Relaxed point defects in SrThAl4 (P6/mmm)

Each is one defect in a periodic cell, named by the atoms that it adds and removes. Nearby atoms may have rearranged, and its site needn't be the most stable one. Unless it was free, the lattice is the bulk crystal's, which may come from another functional.

One interstitial H atom (Al12HSr3Th3), relaxed in r2SCAN with the lattice free:
19
Lattice="-6.6661 -3.8487 0.0001 6.6661 -3.8487 0 0.0001 0.0001 9.017" pbc="T T T"
Al -2.184 -6.402 2.413
Al -4.406 -5.131 2.403
Al 0.028 -5.114 2.403
Al -4.406 -2.554 2.444
Al 0.038 -2.554 2.413
Al -2.174 -1.265 2.403
Th 2.26 -3.851 4.461
Th -6.616 -3.829 4.461
Th -2.196 -3.829 4.461
Al -2.184 -6.402 6.494
Al 0.004 -5.1 6.453
Al 0.038 -2.554 6.494
Al -2.15 -1.251 6.453
Al 2.26 -1.31 6.453
Al -4.406 -2.554 6.584
H -4.406 -2.554 8.359
Sr 2.26 -3.92 8.948
Sr -6.555 -3.795 8.948
Sr -2.257 -3.795 8.948
